Relaxed structures from a DFT study of these cases:
- solid Ni(C4H7N2O2)2 (C4H7N2O2 has SMILES CC(=N[O-])C(C)=NO); molecular crystal
- gaseous Ni(C4H7N2O2)2 (C4H7N2O2 has SMILES CC(=N[O-])C(C)=NO)

They can include metastable forms, forms that only their symmetry keeps from distorting, and reference structures, such as a clean host or a free molecule. Many lattices were held, and may come from another functional.

The crystal (Ni(C4H7N2O2)2), relaxed in rev-vdW-DF2 with the lattice free:
{"group": "C2/c", "cell": {"a": 12.015, "b": 16.478, "c": 6.277, "beta": 120.92}, "sites": [["C", "8f", 0.1259, 0.1448, 0.6289], ["C", "8f", 0.1309, 0.4007, 0.1208], ["C", "8f", 0.1467, 0.234, 0.651], ["C", "8f", 0.2272, 0.0831, 0.7325], ["H", "8f", 0.0798, 0.4405, 0.1835], ["H", "8f", 0.0863, 0.2618, 0.7169], ["H", "8f", 0.0942, 0.4147, 0.9235], ["H", "8f", 0.1087, 0.3371, 0.1356], ["H", "8f", 0.1161, 0.2603, 0.467], ["H", "8f", 0.1969, 0.1065, 0.2055], ["H", "8f", 0.2484, 0.2497, 0.7797], ["N", "8f", 0.0086, 0.1136, 0.5076], ["N", "8f", 0.1802, 0.0093, 0.6864], ["Ni", "4a", 0, 0, 0], ["O", "8f", 0.0945, 0.1612, 0.0999], ["O", "8f", 0.2366, 0.4453, 0.7257]]}

A free molecule (8 C, 14 H, 4 N, 1 Ni and 4 O atoms), relaxed in rev-vdW-DF2:
31
pbc="F F F"
H -1.956 -0.257 1.823
H 1.946 0.263 -1.827
H 3.509 -2.754 0.113
H 3.194 -3.147 1.835
H 4.059 -1.652 1.377
H -3.47 2.836 -0.122
H -4.078 1.641 -1.267
H -3.245 3.099 -1.879
H 0.238 -1.998 3.96
H 1.864 -2.648 3.568
H 0.393 -3.49 3.018
H -0.483 1.851 -4.035
H -0.106 3.314 -3.126
H -1.815 2.894 -3.445
O 2.582 -0.605 -0.964
O -2.584 0.63 0.972
O -1.298 -0.954 2.355
O 1.277 0.944 -2.368
C 1.946 -1.609 0.993
C -1.952 1.622 -0.991
C 0.841 -1.688 1.941
C -0.848 1.693 -1.942
N 1.692 -0.804 -0.019
N -1.696 0.818 0.022
N -0.19 -0.964 1.582
N 0.179 0.965 -1.581
C 3.241 -2.338 1.096
C -3.25 2.346 -1.083
C 0.844 -2.497 3.193
C -0.828 2.484 -3.204
Ni -0.003 0.004 0.002

A free molecule (8 C, 14 H, 4 N, 1 Ni and 4 O atoms), relaxed in rev-vdW-DF2:
31
pbc="F F F"
H -0.582 -1.267 -2.291
H 0.582 1.267 2.291
H -1.625 -1.794 3.824
H -3.111 -2.277 2.949
H -2.852 -0.582 3.466
H 3.111 2.277 -2.949
H 1.625 1.794 -3.824
H 2.852 0.582 -3.466
H -2.971 -3.225 -0.737
H -3.96 -2.546 0.589
H -2.725 -3.766 0.95
H 2.971 3.225 0.737
H 2.725 3.766 -0.95
H 3.96 2.546 -0.589
O -0.387 0.427 2.771
O 0.387 -0.427 -2.771
O -1.323 -1.848 -1.722
O 1.323 1.848 1.722
C -1.681 -1.176 1.778
C 1.681 1.176 -1.778
C -1.945 -1.821 0.498
C 1.945 1.821 -0.498
N -0.746 -0.252 1.704
N 0.746 0.252 -1.704
N -1.199 -1.353 -0.471
N 1.199 1.353 0.471
C -2.362 -1.485 3.066
C 2.362 1.485 -3.066
C -2.955 -2.9 0.309
C 2.955 2.9 -0.309
Ni 0 0 0
